Relaxed structures: Pnma NdGaO3(001) on I-42d CuInS2(110)

2 cells of NdGaO3(001) on 2 of CuInS2(110), with [010] along [1-10]; the film is strained by +0.9% and +0.9% in the plane and −0.1% along its normal. The learned potential PET-MAD placed the film on the substrate, for up to three pairs of terminations. DFT then relaxed up to 6 Å on each side of the interface, with the rest of the substrate held and the rest of the film rigid, and the same atoms of each slab alone.

The interface (24 Cu, 28 Ga, 24 In, 28 Nd, 84 O and 48 S atoms), relaxed in r2SCAN+rVV10:
236
Lattice="4.4591 6.3681 0 -9.0945 6.3681 0 0 0 56" pbc="T T F"
S 1.046 3.769 7.347
S -1.272 10.137 7.347
S -1.075 0.843 7.471
S -3.393 7.211 7.471
Cu -0.854 2.984 8.147
In -5.427 5.997 8.079
In 1.35 5.997 8.079
Cu -3.172 9.352 8.147
Cu -4.719 3.312 9.329
Cu 2.058 3.312 9.329
S -2.435 3.916 9.416
S -4.753 10.284 9.416
In -9.027 6.399 9.496
In -2.251 6.399 9.496
S -6.765 7.344 9.636
S 0.012 7.344 9.636
S -5.639 4.064 11.321
S 1.138 4.064 11.321
In -1.183 3.179 11.431
Cu -5.688 6.367 11.431
Cu 1.089 6.367 11.431
In -3.501 9.547 11.431
S -3.504 7.072 11.556
S 3.273 7.072 11.556
S -6.908 7.072 13.267
S -0.131 7.072 13.267
Cu 0 0 13.38
In -4.547 3.184 13.38
In 2.229 3.184 13.38
Cu -2.318 6.368 13.38
S -2.231 4.072 13.493
S -4.549 10.441 13.493
S -1.072 0.888 15.211
S -3.39 7.256 15.211
Cu -1.159 3.184 15.324
In -5.706 6.368 15.324
In 1.071 6.368 15.324
Cu -3.477 9.552 15.324
S 1.028 3.888 15.437
S -1.29 10.256 15.437
S -2.36 3.888 17.154
S -4.678 10.256 17.154
In 0 0 17.267
Cu -4.547 3.184 17.267
Cu 2.23 3.184 17.267
In -2.318 6.368 17.267
S -6.778 7.256 17.38
S -0.001 7.257 17.38
S -5.619 4.072 19.098
S 1.157 4.073 19.098
In -1.159 3.184 19.211
Cu -5.706 6.368 19.211
Cu 1.071 6.368 19.211
In -3.477 9.552 19.211
S -3.519 7.072 19.324
S 3.257 7.072 19.324
S -6.908 7.072 21.041
S -0.131 7.072 21.041
Cu 0 0 21.154
In -4.547 3.184 21.154
In 2.23 3.184 21.154
Cu -2.318 6.368 21.154
S -2.231 4.072 21.267
S -4.549 10.441 21.267
S -1.072 0.888 22.985
S -3.39 7.256 22.985
Cu -1.159 3.184 23.098
In -5.706 6.368 23.098
In 1.071 6.368 23.098
Cu -3.477 9.552 23.098
S 1.028 3.888 23.211
S -1.29 10.256 23.211
S -2.372 3.873 24.907
S -4.718 10.24 24.898
In -2.311 6.353 25.047
Cu -0.075 9.511 25.019
In -4.614 12.712 25.016
Cu 2.181 3.226 25.088
S -6.786 7.301 25.143
S 0.007 7.24 25.173
S -5.652 4.118 26.766
In -1.174 3.112 26.936
S 1.084 4.145 26.906
In -3.449 9.525 26.904
Cu -5.721 6.391 26.955
Cu 1.019 6.434 27.092
S 3.259 7.017 27.087
S -3.512 7.059 27.12
Cu -8.704 6.141 28.384
Cu -2.047 6.353 28.671
In 2.011 3.086 28.92
S -2.335 4.042 28.893
S -6.735 7.017 28.922
S 0.023 7.358 28.93
S -4.625 10.351 28.911
In -4.894 3.495 29.029
O 0.053 2.606 30.221
O -4.786 5.236 30.314
O -2.1 9.202 30.292
O 2.097 5.692 30.373
Nd -0.142 4.998 30.768
O -2.298 6.43 30.882
Nd -2.08 1.569 31.036
O -6.524 9.396 30.985
Nd -4.314 7.87 31.073
Nd -6.986 4.977 31.229
Ga -3.36 4.774 31.44
Ga 3.312 4.777 31.429
Ga -1.101 8.011 31.387
Ga -7.898 8.064 31.429
O -4.057 2.918 31.647
O -8.96 6.371 31.599
O -1.725 4.139 32.328
O -6.307 7.181 32.316
O -4.374 9.978 32.3
O 0.021 6.702 32.387
O -2.176 8.332 32.911
O 0.533 2.369 33.033
O -4.029 5.631 32.97
O 2.505 5.133 33.071
O -2.034 1.499 33.422
O -6.569 4.681 33.51
Ga -1 3.171 33.928
Nd -1.955 6.205 33.946
Ga 1.225 6.32 33.92
Ga -3.311 9.529 33.949
Ga -5.553 6.331 33.971
Nd -6.515 9.366 33.973
Nd -0.065 0.123 34.092
Nd -4.556 3.264 34.062
O -0.002 4.826 34.422
O -4.557 8.025 34.376
O -2.498 3.778 35.136
O -7.03 6.963 35.166
O 0.155 7.508 35.185
O -4.385 10.677 35.206
O -0.266 2.215 35.524
O -4.795 5.4 35.524
O 2.395 5.967 35.505
O -2.13 9.122 35.473
O -2.219 6.374 36.255
O -6.766 9.558 36.255
Nd -2.221 1.618 36.636
Nd -6.768 4.802 36.636
Ga -3.329 4.792 36.692
Nd 0.115 4.782 36.75
Ga -7.876 7.976 36.692
Nd -4.432 7.965 36.75
Ga -1.099 7.976 36.691
Ga -5.646 11.16 36.691
O -4.443 3.213 37.128
O -8.99 6.397 37.128
O -1.883 4.229 37.922
O -6.43 7.414 37.922
O -0.144 6.919 37.998
O -4.691 10.103 37.998
O 2.131 5.329 38.092
O -2.416 8.513 38.092
O 0.389 2.636 38.169
O -4.158 5.82 38.169
O -2.172 1.622 38.963
O -6.72 4.806 38.963
Nd -2.161 6.375 39.343
Nd -6.708 9.559 39.343
Ga -1.056 3.2 39.399
Ga -5.603 6.384 39.399
Ga 1.174 6.384 39.4
Ga -3.374 9.568 39.4
Nd -4.493 3.211 39.456
Nd -9.041 6.395 39.456
O 0.06 4.779 39.836
O -4.488 7.963 39.836
O -2.499 3.768 40.628
O -7.046 6.952 40.628
O 0.218 7.444 40.705
O -4.329 10.628 40.705
O 2.493 5.854 40.8
O -2.054 9.038 40.8
O -0.227 2.173 40.878
O -4.774 5.357 40.878
O -2.219 6.374 41.67
O -6.766 9.558 41.67
Nd -2.221 1.618 42.051
Nd -6.768 4.802 42.051
Ga -3.329 4.792 42.107
Ga -7.876 7.976 42.107
Ga -1.099 7.976 42.106
Ga -5.646 11.16 42.106
Nd 0.115 4.782 42.165
Nd -4.432 7.965 42.165
O -4.443 3.213 42.543
O -8.99 6.397 42.543
O -1.883 4.229 43.337
O -6.43 7.414 43.337
O -0.144 6.919 43.413
O -4.691 10.103 43.413
O 2.151 5.325 43.548
O -2.396 8.509 43.548
O 0.366 2.626 43.613
O -4.181 5.81 43.613
O -2.078 1.566 44.511
O -6.625 4.75 44.511
Nd -0.044 0.123 44.894
Ga -1.057 3.242 44.851
Nd -4.592 3.307 44.894
Ga -5.605 6.426 44.851
Nd -2.177 6.382 44.9
Ga 1.142 6.404 44.866
Nd -6.724 9.566 44.9
Ga -3.405 9.588 44.866
O -0.07 4.902 45.275
O -4.617 8.086 45.275
O -2.523 3.892 45.954
O -7.07 7.076 45.954
O 0.084 7.556 46.003
O -4.464 10.741 46.003
O -0.089 2.375 46.424
O -4.637 5.559 46.424
O 2.31 5.77 46.383
O -2.237 8.954 46.383
O 2.228 3.302 47.516
O -2.32 6.486 47.516
Nd -2.196 1.633 47.63
Ga -3.219 4.641 47.561
Nd -6.743 4.817 47.63
Ga -7.766 7.825 47.561
Ga -0.897 7.932 47.584
Ga -5.445 11.116 47.584
Nd 0.092 4.782 47.669
Nd -4.456 7.966 47.669
O -0.145 0.193 47.958
O -4.692 3.377 47.958
O -1.841 3.803 48.55
O -6.388 6.987 48.55
O 0.366 6.914 48.577
O -4.181 10.099 48.577

The strained slab of Pnma NdGaO3(001) alone (28 Ga, 28 Nd and 84 O atoms), relaxed in r2SCAN+rVV10:
140
Lattice="4.4591 6.3681 0 -9.0945 6.3681 0 0 0 32" pbc="T T F"
O -0.313 2.627 6.97
O -4.859 5.812 6.97
O 1.956 5.908 6.956
O -2.591 9.091 6.955
O -1.951 6.211 7.499
O -6.499 9.396 7.499
Nd -2.265 1.687 7.803
Nd -6.81 4.869 7.803
Ga 1.091 1.8 7.913
Nd 0.072 4.793 7.888
Ga 3.214 4.858 7.898
Ga -3.455 4.985 7.913
Nd -4.477 7.978 7.886
Ga -1.333 8.041 7.898
O -4.337 3.108 8.007
O -8.882 6.291 8.007
O -2.014 4.061 9.028
O -6.561 7.247 9.028
O 0.014 7 9.072
O -4.533 10.183 9.073
O 0.451 2.573 9.528
O 2.218 5.152 9.488
O -4.096 5.756 9.528
O -2.329 8.337 9.488
O -1.987 1.472 10.1
O -6.535 4.657 10.1
Nd -2.039 6.252 10.54
Nd -6.586 9.435 10.54
Nd 0.009 0.062 10.552
Nd -4.539 3.246 10.552
Ga -1.066 3.177 10.587
Ga -5.613 6.362 10.587
Ga 1.187 6.388 10.57
Ga -3.36 9.571 10.57
O -0.089 4.886 10.964
O -4.635 8.069 10.964
O -2.544 3.756 11.769
O -7.092 6.94 11.769
O 0.175 7.541 11.824
O -4.372 10.725 11.824
O -0.251 2.252 12.115
O -4.798 5.436 12.115
O 2.406 5.926 12.05
O -2.141 9.11 12.05
O -2.225 6.376 12.851
O -6.772 9.56 12.851
Nd -2.227 1.62 13.232
Nd -6.775 4.804 13.232
Ga -3.335 4.794 13.288
Nd 0.109 4.783 13.345
Ga -7.882 7.978 13.288
Nd -4.439 7.967 13.345
Ga -1.106 7.978 13.287
Ga -5.653 11.162 13.287
O -4.449 3.215 13.723
O -8.997 6.399 13.723
O -1.889 4.231 14.517
O -6.437 7.415 14.517
O -0.151 6.92 14.593
O -4.698 10.104 14.593
O 2.125 5.331 14.688
O -2.423 8.515 14.688
O 0.383 2.638 14.765
O -4.164 5.822 14.765
O -2.179 1.624 15.558
O -6.726 4.808 15.558
Nd -2.167 6.377 15.938
Nd -6.714 9.561 15.938
Ga -1.062 3.202 15.995
Ga -5.61 6.386 15.995
Ga 1.167 6.386 15.995
Ga -3.38 9.57 15.995
Nd -4.5 3.212 16.052
Nd -9.047 6.396 16.052
O 0.053 4.781 16.431
O -4.494 7.965 16.431
O -2.506 3.77 17.223
O -7.053 6.954 17.223
O 0.212 7.446 17.3
O -4.336 10.63 17.3
O 2.487 5.855 17.396
O -2.061 9.039 17.396
O -0.233 2.175 17.473
O -4.78 5.359 17.473
O -2.225 6.376 18.265
O -6.772 9.56 18.265
Nd -2.227 1.62 18.647
Nd -6.775 4.804 18.647
Ga -3.335 4.794 18.703
Ga -7.882 7.978 18.703
Ga -1.106 7.978 18.702
Ga -5.653 11.162 18.702
Nd 0.109 4.783 18.76
Nd -4.439 7.967 18.76
O -4.449 3.215 19.138
O -8.997 6.399 19.138
O -1.889 4.231 19.932
O -6.437 7.415 19.932
O -0.151 6.92 20.008
O -4.698 10.104 20.008
O 2.145 5.327 20.144
O -2.403 8.511 20.144
O 0.36 2.627 20.209
O -4.188 5.811 20.209
O -2.084 1.567 21.107
O -6.632 4.751 21.107
Ga -1.064 3.243 21.446
Ga -5.611 6.427 21.446
Nd -0.051 0.124 21.49
Nd -4.598 3.308 21.49
Nd -2.183 6.383 21.495
Ga 1.136 6.405 21.461
Nd -6.731 9.567 21.495
Ga -3.412 9.589 21.461
O -0.076 4.904 21.87
O -4.623 8.088 21.87
O -2.53 3.894 22.55
O -7.077 7.078 22.55
O 0.077 7.558 22.599
O -4.47 10.742 22.599
O -0.096 2.377 23.02
O -4.643 5.561 23.02
O 2.304 5.772 22.979
O -2.244 8.956 22.979
O 2.221 3.304 24.111
O -2.326 6.488 24.111
Nd -2.202 1.634 24.225
Ga -3.225 4.643 24.156
Nd -6.749 4.819 24.225
Ga -7.772 7.827 24.156
Ga -0.904 7.934 24.18
Ga -5.451 11.118 24.18
Nd 0.085 4.784 24.264
Nd -4.462 7.968 24.264
O -0.151 0.195 24.553
O -4.698 3.378 24.553
O -1.847 3.804 25.145
O -6.395 6.988 25.145
O 0.359 6.916 25.172
O -4.188 10.1 25.172

The interface (24 Cu, 28 Ga, 24 In, 28 Nd, 84 O and 48 S atoms), relaxed in r2SCAN+rVV10:
236
Lattice="4.4591 6.3681 0 -9.0945 6.3681 0 0 0 56" pbc="T T F"
S 1.046 3.769 6.972
S -1.272 10.137 6.972
S -1.075 0.843 7.096
S -3.393 7.211 7.096
In -5.427 5.997 7.704
In 1.35 5.997 7.704
Cu -0.854 2.984 7.772
Cu -3.172 9.352 7.772
Cu -4.719 3.312 8.954
Cu 2.058 3.312 8.954
S -2.435 3.916 9.041
S -4.753 10.284 9.041
In -9.027 6.399 9.121
In -2.251 6.399 9.121
S -6.765 7.344 9.261
S 0.012 7.344 9.261
S -5.639 4.064 10.947
S 1.138 4.064 10.947
In -1.183 3.179 11.056
Cu -5.688 6.367 11.056
Cu 1.089 6.367 11.056
In -3.501 9.547 11.056
S -3.504 7.072 11.181
S 3.273 7.072 11.181
S -6.908 7.072 12.892
S -0.131 7.072 12.892
Cu 0 0 13.005
In -4.547 3.184 13.005
In 2.229 3.184 13.005
Cu -2.318 6.368 13.005
S -2.231 4.072 13.118
S -4.549 10.441 13.118
S -1.072 0.888 14.836
S -3.39 7.256 14.836
Cu -1.159 3.184 14.949
In -5.706 6.368 14.949
In 1.071 6.368 14.949
Cu -3.477 9.552 14.949
S 1.028 3.888 15.062
S -1.29 10.256 15.062
S -2.36 3.888 16.779
S -4.678 10.256 16.779
In 0 0 16.892
Cu -4.547 3.184 16.892
Cu 2.23 3.184 16.892
In -2.318 6.368 16.892
S -6.778 7.256 17.005
S -0.001 7.257 17.005
S -5.619 4.072 18.723
S 1.157 4.073 18.723
In -1.159 3.184 18.836
Cu -5.706 6.368 18.836
Cu 1.071 6.368 18.836
In -3.477 9.552 18.836
S -3.519 7.072 18.949
S 3.257 7.072 18.949
S -6.908 7.072 20.666
S -0.131 7.072 20.666
Cu 0 0 20.779
In -4.547 3.184 20.779
In 2.23 3.184 20.779
Cu -2.318 6.368 20.779
S -2.231 4.072 20.892
S -4.549 10.441 20.892
S -1.072 0.888 22.61
S -3.39 7.256 22.61
Cu -1.159 3.184 22.723
In -5.706 6.368 22.723
In 1.071 6.368 22.723
Cu -3.477 9.552 22.723
S 1.028 3.888 22.836
S -1.29 10.256 22.836
S -4.748 10.283 24.499
S -2.307 3.872 24.561
Cu 0.009 9.44 24.57
In -0.007 0.023 24.677
In -2.315 6.348 24.658
S -6.802 7.324 24.746
Cu 2.132 3.276 24.804
S 0.021 7.173 24.831
S -5.584 4.138 26.261
In -3.408 9.635 26.455
In -1.091 3.152 26.624
Cu -5.721 6.419 26.56
S -3.532 7.146 26.711
S 3.185 7.065 26.689
S 1.24 4.008 26.812
Cu 0.997 6.336 26.805
Cu -1.945 6.282 28.065
In -0.243 9.65 28.356
S -2.347 4.102 28.535
S -6.955 6.683 28.457
In -6.334 8.988 28.452
S -4.426 10.529 28.526
Cu 4.301 6.445 28.588
S -0.044 7.249 28.622
O 3.131 7.16 30.138
O -1.315 10.263 30.118
O -5.493 8.602 30.544
O -0.724 5.282 30.726
O 0.911 1.867 31.117
Nd -5.685 6.279 31.113
Nd -1.129 3.08 31.153
O -3.619 5.027 31.257
Nd 1.175 6.374 31.305
Nd -3.437 9.489 31.34
Ga -0.09 0.146 31.352
Ga -4.654 3.289 31.482
Ga -2.142 6.175 31.494
Ga -6.848 9.434 31.61
O 2.978 4.802 31.678
O -1.54 7.982 31.693
O -7.749 5.524 31.998
O -3.197 2.366 32.174
O -4.04 7.219 32.614
O 0.559 3.862 32.732
O -0.971 0.792 32.955
O -5.567 4 32.968
O -1.762 5.688 33.257
O -6.319 8.829 33.261
O 0.824 6.501 33.685
O -3.775 9.759 33.67
Ga -0.272 4.867 34.122
Nd -3.766 5.066 34.125
Ga 2.025 7.946 34.146
Ga -4.824 8.071 34.121
Nd 0.766 1.835 34.16
Nd 3.172 4.814 34.155
Nd -1.34 7.953 34.168
Ga -2.518 11.117 34.179
O -1.364 3.152 34.539
O -5.9 6.322 34.524
O 1.165 4.229 35.406
O -3.38 7.396 35.361
O 2.875 6.875 35.529
O 0.651 8.553 35.457
O -1.686 10.036 35.535
O -3.892 11.753 35.46
O -1.056 5.79 35.703
O -5.596 8.954 35.711
O 0.902 1.654 36.437
O -3.645 4.838 36.437
Nd 0.892 6.393 36.818
Nd -3.655 9.577 36.818
Nd -1.393 3.302 36.932
Ga 2.025 3.254 36.873
Ga -2.523 6.438 36.873
Ga 4.254 6.438 36.874
Nd -5.94 6.487 36.932
Ga -0.293 9.622 36.874
O 3.152 4.851 37.31
O -1.396 8.035 37.31
O -1.228 1.236 38.104
O -5.775 4.42 38.104
O 0.704 3.79 38.179
O -3.843 6.974 38.179
O -1.568 5.384 38.274
O -6.115 8.568 38.274
O -3.503 2.826 38.351
O -8.05 6.01 38.351
O 0.88 6.44 39.145
O -3.667 9.624 39.145
Nd 0.883 1.709 39.525
Nd -3.664 4.893 39.525
Ga -0.249 4.845 39.581
Nd 3.166 4.803 39.638
Ga -4.796 8.029 39.581
Nd -1.381 7.987 39.638
Ga 1.981 8.029 39.581
Ga -2.566 11.213 39.581
O -1.376 3.249 40.018
O -5.923 6.433 40.018
O 3.008 6.867 40.81
O -1.539 10.051 40.81
O 1.074 4.31 40.886
O -3.474 7.494 40.886
O -1.199 5.904 40.982
O -5.746 9.088 40.982
O 0.732 8.457 41.059
O -3.815 11.641 41.059
O 0.902 1.654 41.852
O -3.645 4.838 41.852
Nd 0.892 6.393 42.233
Nd -3.655 9.577 42.233
Nd -1.393 3.302 42.346
Ga 2.025 3.254 42.288
Ga -2.523 6.438 42.288
Ga 4.254 6.438 42.289
Nd -5.94 6.487 42.346
Ga -0.293 9.622 42.289
O 3.152 4.851 42.725
O -1.396 8.035 42.725
O -1.228 1.236 43.519
O -5.775 4.42 43.519
O 0.704 3.79 43.594
O -3.843 6.974 43.594
O -3.476 2.789 43.712
O -8.024 5.973 43.712
O -1.611 5.428 43.792
O -6.158 8.612 43.792
O 0.764 6.447 44.684
O -3.783 9.631 44.684
Ga -0.149 4.793 44.982
Ga -4.697 7.977 44.982
Ga 2.007 8.065 45.02
Ga -2.54 11.249 45.02
Nd 0.864 1.637 45.133
Nd -3.683 4.821 45.133
Nd 3.251 4.865 45.089
Nd -1.296 8.049 45.089
O -1.292 3.33 45.474
O -5.839 6.514 45.474
O 1.243 4.124 46.239
O -3.304 7.308 46.239
O 2.984 7.05 46.261
O 0.683 8.672 46.263
O -1.563 10.234 46.261
O -3.864 11.856 46.263
O -1.074 5.757 47.118
O -5.621 8.941 47.118
O 0.78 1.627 47.691
O -3.768 4.811 47.691
Ga -4.286 3.04 47.922
Nd -1.063 3.328 47.89
Ga 2.113 3.551 47.888
Ga -8.833 6.224 47.922
Nd -5.611 6.512 47.89
Nd 1.188 6.471 47.889
Ga -2.435 6.735 47.888
Nd -3.36 9.655 47.889
O 3.227 5.178 48.233
O -1.32 8.362 48.233
O -2.881 2.205 48.859
O 0.784 4.243 48.935
O -7.429 5.389 48.859
O -3.763 7.427 48.935

The strained slab of Pnma NdGaO3(001) alone (28 Ga, 28 Nd and 84 O atoms), relaxed in r2SCAN+rVV10:
140
Lattice="4.4591 6.3681 0 -9.0945 6.3681 0 0 0 32" pbc="T T F"
O -1.207 5.459 6.731
O -5.753 8.641 6.732
O 2.459 7.486 6.834
O -2.087 10.668 6.834
O 0.899 1.353 7.397
O -3.651 4.541 7.4
Nd -1.603 3.264 7.721
Nd -6.147 6.446 7.722
Ga 3.879 6.644 7.721
Ga -0.668 9.826 7.722
Ga 2.007 2.972 7.77
Ga -2.539 6.16 7.772
Nd 0.634 6.394 7.765
Nd -3.915 9.581 7.766
O 3.37 4.846 7.982
O -1.177 8.028 7.983
O 0.623 3.969 8.523
O -3.923 7.154 8.528
O -3.277 2.647 9.255
O -7.823 5.83 9.254
O -1.04 0.876 9.431
O -5.588 4.059 9.431
O -1.725 5.533 9.425
O -6.273 8.718 9.425
O 0.782 6.415 10.094
O -3.767 9.6 10.095
Nd 0.892 1.585 10.522
Nd -3.657 4.77 10.522
Nd 3.303 4.843 10.493
Nd -1.244 8.027 10.493
Ga -0.237 4.848 10.582
Ga -4.784 8.032 10.581
Ga 2.056 7.968 10.555
Ga -2.492 11.151 10.555
O -1.122 3.174 10.938
O -5.669 6.358 10.938
O 1.284 4.242 11.707
O -3.264 7.426 11.706
O 2.931 6.852 11.912
O 0.758 8.536 11.948
O -1.617 10.036 11.912
O -3.789 11.721 11.948
O -1.042 5.782 12.07
O -5.589 8.965 12.07
O 0.949 1.634 12.827
O -3.598 4.818 12.827
Nd 0.94 6.373 13.208
Nd -3.608 9.557 13.208
Ga 2.072 3.234 13.263
Nd -1.346 3.282 13.321
Ga -2.475 6.418 13.263
Ga 4.302 6.418 13.264
Nd -5.893 6.466 13.321
Ga -0.246 9.602 13.264
O 3.199 4.831 13.7
O -1.348 8.015 13.7
O -1.181 1.216 14.493
O -5.728 4.4 14.493
O 0.751 3.769 14.569
O -3.796 6.953 14.569
O -3.455 2.806 14.741
O -1.521 5.364 14.664
O -8.003 5.99 14.741
O -6.068 8.548 14.664
O 0.927 6.42 15.534
O -3.62 9.604 15.534
Nd 0.93 1.689 15.915
Nd -3.617 4.873 15.915
Ga -0.201 4.825 15.971
Nd 3.214 4.782 16.027
Ga -4.749 8.009 15.971
Nd -1.334 7.966 16.027
Ga 2.028 8.009 15.971
Ga -2.519 11.193 15.971
O -1.329 3.229 16.407
O -5.876 6.413 16.407
O 3.056 6.847 17.199
O -1.492 10.031 17.199
O 1.121 4.289 17.276
O -3.426 7.473 17.276
O -1.151 5.883 17.372
O 0.78 8.437 17.449
O -5.699 9.067 17.372
O -3.768 11.621 17.449
O 0.949 1.634 18.242
O -3.598 4.818 18.242
Nd 0.94 6.373 18.623
Nd -3.608 9.557 18.623
Ga 2.072 3.234 18.678
Nd -1.346 3.282 18.736
Ga -2.475 6.418 18.678
Ga 4.302 6.418 18.679
Nd -5.893 6.466 18.736
Ga -0.246 9.602 18.679
O 3.199 4.831 19.114
O -1.348 8.015 19.114
O -1.181 1.216 19.908
O -5.728 4.4 19.908
O 0.751 3.769 19.984
O -3.796 6.953 19.984
O -3.429 2.768 20.102
O -7.976 5.952 20.102
O -1.563 5.408 20.182
O -6.11 8.592 20.182
O 0.812 6.427 21.074
O -3.736 9.611 21.074
Ga -0.102 4.773 21.371
Ga -4.649 7.957 21.371
Ga 2.054 8.044 21.41
Ga -2.493 11.228 21.41
Nd 0.912 1.616 21.522
Nd -3.636 4.801 21.522
Nd 3.298 4.845 21.479
Nd -1.249 8.029 21.479
O -1.244 3.31 21.864
O -5.792 6.494 21.864
O 1.29 4.103 22.628
O -3.257 7.287 22.628
O 3.031 7.03 22.651
O 0.731 8.652 22.653
O -1.516 10.214 22.651
O -3.817 11.836 22.653
O -1.027 5.736 23.508
O -5.574 8.921 23.508
O 0.827 1.607 24.081
O -3.72 4.791 24.081
Ga -4.238 3.02 24.312
Nd -1.016 3.308 24.279
Ga 2.16 3.531 24.277
Ga -8.786 6.204 24.312
Nd -5.563 6.492 24.279
Nd 1.235 6.451 24.279
Ga -2.387 6.715 24.277
Nd -3.312 9.635 24.279
O 3.275 5.157 24.623
O -1.273 8.341 24.623
O -2.834 2.184 25.249
O -7.381 5.368 25.249
O 0.831 4.222 25.325
O -3.716 7.406 25.325
